Relaxed structures from a DFT study of the Σ17 (223)[1-10] symmetric tilt grain boundary in bcc W

They can include metastable forms and reference structures, such as a clean host or a free molecule. Learned potentials proposed many of the starting structures, and made any amorphous part.

One form of the boundary (W66), relaxed in r2SCAN:
66
Lattice="4.4816 0 0 2.2408 9.2391 0 0 0 25.834" pbc="T T T"
W 3.361 0.637 0.315
W 3.361 3.32 0.685
W 3.361 6.076 0.969
W 3.361 8.828 1.483
W 1.12 2.261 1.863
W 5.602 4.98 2.128
W 5.602 7.782 2.611
W 3.361 1.188 3.129
W 3.361 3.876 3.337
W 3.361 6.579 3.471
W 1.12 0.265 4.379
W 1.12 2.895 4.591
W 5.602 5.594 4.685
W 3.361 7.333 5.823
W 3.361 4.653 5.948
W 3.361 1.999 6.007
W 5.602 8.575 6.566
W 5.602 5.907 7.264
W 1.12 3.198 7.387
W 1.12 0.514 7.646
W 3.361 6.977 8.327
W 3.361 4.219 8.621
W 3.361 1.531 8.876
W 5.602 8.116 9.348
W 5.602 5.34 9.802
W 1.12 2.604 10.083
W 3.361 9.174 10.48
W 3.361 6.45 10.932
W 3.361 3.702 11.258
W 3.361 0.987 11.649
W 5.602 7.536 12.075
W 5.602 4.801 12.426
W 1.12 2.053 12.799
W 3.361 8.602 13.232
W 3.361 5.919 13.602
W 3.361 3.163 13.886
W 3.361 0.411 14.4
W 5.602 6.978 14.78
W 1.12 4.259 15.045
W 1.12 1.457 15.528
W 3.361 8.051 16.046
W 3.361 5.363 16.254
W 3.361 2.66 16.388
W 5.602 8.974 17.296
W 5.602 6.344 17.508
W 1.12 3.645 17.602
W 3.361 1.906 18.74
W 3.361 4.586 18.865
W 3.361 7.24 18.924
W 1.12 0.664 19.483
W 1.12 3.332 20.181
W 5.602 6.041 20.304
W 5.602 8.725 20.563
W 3.361 2.262 21.244
W 3.361 5.02 21.538
W 3.361 7.708 21.793
W 1.12 1.123 22.265
W 1.12 3.899 22.719
W 5.602 6.635 23
W 3.361 0.065 23.397
W 3.361 2.789 23.849
W 3.361 5.537 24.175
W 3.361 8.252 24.566
W 1.12 1.703 24.992
W 1.12 4.438 25.343
W 5.602 7.186 25.716

One form of the boundary (W66), relaxed in r2SCAN:
66
Lattice="4.4816 0 0 2.2408 9.2391 0 0 0 25.834" pbc="T T T"
W 4.482 4.554 0.021
W 4.482 7.224 0.418
W 2.241 0.72 0.699
W 2.241 3.496 1.154
W 2.241 6.15 1.625
W 2.241 8.838 1.881
W 4.482 2.357 2.174
W 4.482 5.133 2.855
W 4.482 7.817 3.115
W 2.241 1.287 3.237
W 2.241 3.956 3.936
W 2.241 6.618 4.495
W 4.482 0.034 4.553
W 4.482 2.714 4.678
W 2.241 0.975 5.816
W 4.482 7.515 5.91
W 4.482 4.885 6.123
W 4.482 1.96 7.03
W 2.241 8.496 7.165
W 2.241 5.808 7.373
W 2.241 3.163 7.891
W 2.241 0.361 8.374
W 4.482 6.881 8.638
W 4.482 4.209 9.018
W 4.482 1.457 9.532
W 2.241 7.94 9.817
W 2.241 5.257 10.186
W 2.241 2.567 10.62
W 4.482 9.058 10.992
W 4.482 6.323 11.344
W 4.482 3.633 11.769
W 4.482 0.918 12.16
W 2.241 7.408 12.486
W 2.241 4.685 12.938
W 2.241 2.015 13.335
W 4.482 8.519 13.616
W 4.482 5.743 14.071
W 4.482 3.089 14.542
W 4.482 0.401 14.798
W 2.241 6.882 15.091
W 2.241 4.106 15.772
W 2.241 1.422 16.032
W 4.482 7.952 16.154
W 4.482 5.283 16.853
W 4.482 2.621 17.412
W 2.241 9.205 17.47
W 2.241 6.526 17.595
W 4.482 8.264 18.733
W 2.241 1.724 18.827
W 2.241 4.354 19.04
W 2.241 7.279 19.947
W 4.482 0.744 20.082
W 4.482 3.431 20.29
W 4.482 6.076 20.808
W 4.482 8.878 21.291
W 2.241 2.359 21.555
W 2.241 5.031 21.935
W 2.241 7.782 22.449
W 4.482 1.299 22.734
W 4.482 3.982 23.103
W 4.482 6.672 23.537
W 2.241 0.181 23.909
W 2.241 2.916 24.261
W 2.241 5.606 24.686
W 2.241 8.321 25.077
W 4.482 1.831 25.403

One form of the boundary (W134), relaxed in r2SCAN:
134
Lattice="8.9633 0 0 2.2408 9.2391 0 0 0 26.2389" pbc="T T T"
W 8.966 6.418 0.062
W 4.483 9.132 0.311
W 8.965 9.152 0.328
W 2.243 2.596 0.652
W 6.723 2.604 0.659
W 2.254 5.302 1.092
W 6.714 5.299 1.096
W 2.251 8.035 1.508
W 6.715 8.04 1.506
W 4.485 1.515 1.824
W 8.963 1.516 1.82
W 4.485 4.238 2.223
W 8.963 4.237 2.233
W 4.483 6.947 2.645
W 8.964 6.957 2.678
W 2.241 0.416 2.996
W 6.725 0.424 3.008
W 2.242 3.149 3.336
W 6.724 3.163 3.374
W 2.244 5.879 3.824
W 6.722 5.883 3.817
W 2.243 8.558 4.188
W 6.722 8.555 4.193
W 4.487 2.057 4.459
W 8.959 2.054 4.462
W 4.498 4.827 4.941
W 8.949 4.828 4.945
W 4.483 7.46 5.408
W 8.964 7.468 5.417
W 2.241 0.929 5.625
W 6.724 0.947 5.632
W 2.243 3.682 5.929
W 6.723 3.746 6.055
W 2.243 6.444 6.642
W 6.722 6.413 6.646
W 2.242 9.142 6.851
W 6.722 9.144 6.853
W 4.497 2.64 6.978
W 8.947 2.647 6.976
W 4.626 5.264 7.909
W 8.816 5.281 7.92
W 6.724 1.448 8.233
W 4.499 7.935 8.211
W 8.943 7.974 8.201
W 2.237 1.373 8.254
W 2.239 4.054 8.395
W 4.466 2.312 9.485
W 8.976 2.313 9.481
W 2.232 8.863 9.585
W 6.728 8.863 9.589
W 6.726 6.164 9.697
W 2.235 6.252 9.805
W 6.722 3.519 10.313
W 2.241 3.312 10.701
W 2.24 0.615 10.824
W 6.721 0.677 10.8
W 4.492 7.17 11
W 8.95 7.188 10.995
W 4.508 4.535 11.458
W 8.934 4.539 11.454
W 4.501 1.752 11.998
W 8.941 1.753 11.994
W 6.725 8.257 12.249
W 2.236 8.263 12.263
W 2.237 5.58 12.618
W 6.724 5.587 12.606
W 6.722 2.876 13.051
W 2.239 2.822 13.181
W 2.239 0.087 13.447
W 6.721 0.107 13.43
W 4.481 6.635 13.779
W 8.961 6.643 13.771
W 4.491 3.94 14.215
W 8.95 3.937 14.212
W 4.489 1.199 14.625
W 8.953 1.204 14.627
W 2.241 7.723 14.939
W 6.719 7.724 14.943
W 6.72 5.001 15.342
W 2.241 5.002 15.353
W 2.24 2.282 15.797
W 6.721 2.292 15.765
W 4.48 8.815 16.127
W 8.963 8.823 16.115
W 4.481 6.076 16.494
W 8.962 6.091 16.455
W 4.482 3.356 16.937
W 8.96 3.36 16.944
W 4.482 0.684 17.313
W 8.961 0.682 17.308
W 2.245 7.185 17.582
W 6.717 7.183 17.578
W 2.255 4.411 18.065
W 6.706 4.412 18.06
W 2.24 1.771 18.536
W 6.721 1.78 18.527
W 8.964 8.31 18.745
W 4.48 8.292 18.751
W 8.961 5.557 19.048
W 4.481 5.493 19.175
W 4.482 2.826 19.765
W 8.961 2.795 19.761
W 4.482 0.095 19.972
W 8.962 0.097 19.97
W 2.257 6.592 20.095
W 6.707 6.599 20.097
W 2.388 3.958 21.04
W 6.578 3.975 21.029
W 2.261 1.265 21.32
W 6.705 1.305 21.33
W 4.48 7.791 21.353
W 8.967 7.866 21.373
W 8.965 5.185 21.514
W 2.228 6.926 22.6
W 6.738 6.927 22.605
W 4.476 0.376 22.709
W 8.972 0.377 22.705
W 4.478 3.076 22.817
W 8.969 2.988 22.925
W 4.483 5.721 23.432
W 8.963 5.927 23.821
W 4.483 8.562 23.92
W 8.964 8.624 23.943
W 2.254 2.051 24.114
W 6.712 2.069 24.119
W 2.27 4.7 24.573
W 6.696 4.704 24.578
W 2.263 7.486 25.113
W 6.703 7.487 25.117
W 4.48 0.982 25.368
W 8.968 0.976 25.383
W 4.48 3.652 25.725
W 8.967 3.659 25.737
W 4.482 6.363 26.171

One form of the boundary (W132), relaxed in r2SCAN:
132
Lattice="8.9633 0 0 -2.2408 9.2391 0 0 0 25.8839" pbc="T T T"
W 1.121 8.425 0.019
W 5.602 8.421 0.02
W 7.841 1.881 0.436
W 3.362 1.882 0.451
W 3.363 4.622 0.807
W 7.841 4.617 0.804
W -1.122 7.357 1.161
W 3.363 7.358 1.175
W 1.12 0.814 1.592
W 5.602 0.818 1.592
W 1.118 3.516 1.972
W 5.604 3.513 1.979
W 1.115 6.257 2.287
W 5.607 6.259 2.289
W 1.125 8.997 2.756
W 5.598 9.003 2.759
W 3.361 2.43 3.159
W 7.844 2.428 3.16
W -1.12 5.161 3.433
W 3.361 5.156 3.435
W -1.12 7.949 3.876
W 3.359 7.938 3.868
W 5.599 1.348 4.379
W 1.124 1.365 4.353
W 1.12 4.036 4.629
W 5.602 4.042 4.63
W 1.12 6.79 4.847
W 5.601 6.791 4.849
W 7.793 0.347 5.629
W 3.41 0.355 5.637
W 3.364 3.016 5.871
W 7.84 3.003 5.862
W -1.121 5.725 5.985
W 3.36 5.749 5.97
W -1.123 8.513 6.631
W 1.118 1.959 7.23
W 5.599 1.959 7.324
W 1.121 4.626 7.281
W 5.603 4.626 7.273
W 1.118 7.279 7.275
W 5.6 7.279 7.279
W 3.359 8.513 7.922
W -1.121 5.749 8.584
W 3.361 5.725 8.569
W 3.359 3.003 8.691
W 7.846 3.016 8.683
W 3.311 0.347 8.925
W 7.891 0.355 8.917
W 1.119 6.791 9.705
W 5.602 6.79 9.706
W 1.12 4.042 9.923
W 5.602 4.036 9.924
W 1.117 1.348 10.174
W 5.606 1.365 10.2
W -1.122 7.938 10.685
W 3.362 7.949 10.678
W -1.121 5.156 11.119
W 3.361 5.161 11.12
W 3.362 2.428 11.394
W 7.842 2.43 11.395
W 1.116 9.003 11.795
W 5.606 8.997 11.798
W 1.125 6.259 12.265
W 5.597 6.257 12.267
W 1.122 3.513 12.575
W 5.6 3.516 12.582
W 1.121 0.818 12.962
W 5.601 0.814 12.961
W -1.119 7.358 13.378
W 3.36 7.357 13.393
W -1.118 4.622 13.746
W 3.359 4.617 13.749
W 3.36 1.881 14.117
W 7.844 1.882 14.102
W 1.12 8.421 14.534
W 5.603 8.425 14.534
W 1.118 5.726 14.921
W 5.605 5.724 14.914
W 1.115 2.98 15.231
W 5.607 2.982 15.229
W 1.125 0.236 15.701
W 5.598 0.242 15.698
W -1.121 6.811 16.102
W 3.362 6.809 16.101
W 3.362 4.083 16.377
W 7.843 4.079 16.375
W 3.363 1.301 16.81
W 7.842 1.291 16.818
W 1.124 7.891 17.321
W 5.598 7.874 17.295
W 1.121 5.197 17.572
W 5.602 5.203 17.571
W 1.122 2.448 17.79
W 5.602 2.449 17.789
W -1.07 8.892 18.571
W 3.313 8.884 18.579
W -1.118 6.236 18.804
W 3.358 6.223 18.813
W 3.362 3.49 18.912
W 7.843 3.514 18.927
W 7.845 0.726 19.573
W 1.122 1.961 20.221
W 5.604 1.961 20.217
W 1.119 4.613 20.215
W 5.601 4.613 20.223
W 5.605 7.28 20.172
W 1.123 7.28 20.266
W 3.364 0.726 20.864
W 3.362 3.514 21.511
W 7.844 3.49 21.526
W -1.123 6.223 21.625
W 3.364 6.236 21.633
W -1.169 8.884 21.859
W 3.411 8.892 21.866
W 1.121 2.449 22.648
W 5.603 2.448 22.647
W 1.121 5.203 22.866
W 5.602 5.197 22.865
W 1.117 7.874 23.142
W 5.605 7.891 23.116
W 3.361 1.291 23.62
W 7.845 1.301 23.627
W 3.361 4.079 24.062
W 7.843 4.083 24.061
W -1.12 6.809 24.337
W 3.36 6.811 24.336
W 1.116 0.242 24.74
W 5.606 0.236 24.737
W 1.126 2.982 25.208
W 5.597 2.98 25.207
W 1.123 5.724 25.524
W 5.6 5.726 25.517

The cleaved cell (W66, net moment 0.6 μB), relaxed in r2SCAN:
66
Lattice="4.4816 0 0 2.2408 9.2391 0 0 0 38.834" pbc="T T F"
W 3.364 7.454 7.087
W 3.364 4.758 7.385
W 3.364 2.035 7.735
W 5.604 8.557 8.046
W 5.604 5.864 8.344
W 1.123 3.162 8.701
W 1.123 0.487 9.009
W 3.364 6.985 9.523
W 3.364 4.276 9.876
W 3.364 1.549 10.25
W 5.604 8.074 10.645
W 5.604 5.351 11.029
W 1.123 2.627 11.399
W 3.364 9.156 11.806
W 3.364 6.441 12.213
W 3.364 3.711 12.567
W 3.364 0.979 12.97
W 5.604 7.519 13.373
W 5.604 4.801 13.708
W 1.123 2.049 14.112
W 3.364 8.594 14.536
W 3.364 5.921 14.892
W 3.364 3.172 15.177
W 3.364 0.41 15.697
W 5.604 6.976 16.071
W 1.123 4.266 16.333
W 1.123 1.464 16.809
W 3.364 8.056 17.342
W 3.364 5.365 17.546
W 3.364 2.664 17.682
W 5.604 8.975 18.591
W 5.604 6.344 18.804
W 1.123 3.639 18.896
W 3.364 1.921 20.035
W 3.364 4.597 20.163
W 3.364 7.251 20.224
W 1.123 0.679 20.777
W 1.123 3.37 21.472
W 5.604 6.079 21.6
W 5.604 8.754 21.871
W 3.364 2.29 22.537
W 3.364 5.046 22.84
W 3.364 7.734 23.096
W 1.123 1.152 23.559
W 1.123 3.928 24.02
W 5.604 6.654 24.297
W 3.364 0.078 24.679
W 3.364 2.813 25.138
W 3.364 5.56 25.483
W 3.364 8.256 25.847
W 1.123 1.72 26.25
W 1.123 4.471 26.635
W 5.604 7.191 27.019
W 3.364 0.649 27.421
W 3.364 3.37 27.805
W 3.364 6.104 28.193
W 3.364 8.81 28.576
W 1.123 2.298 28.952
W 5.604 5.009 29.315
W 5.604 7.752 29.826
W 3.364 1.186 30.129
W 3.364 3.888 30.492
W 3.364 6.587 30.791
W 1.123 0.066 31.096
W 1.123 2.777 31.445
W 5.604 5.475 31.747
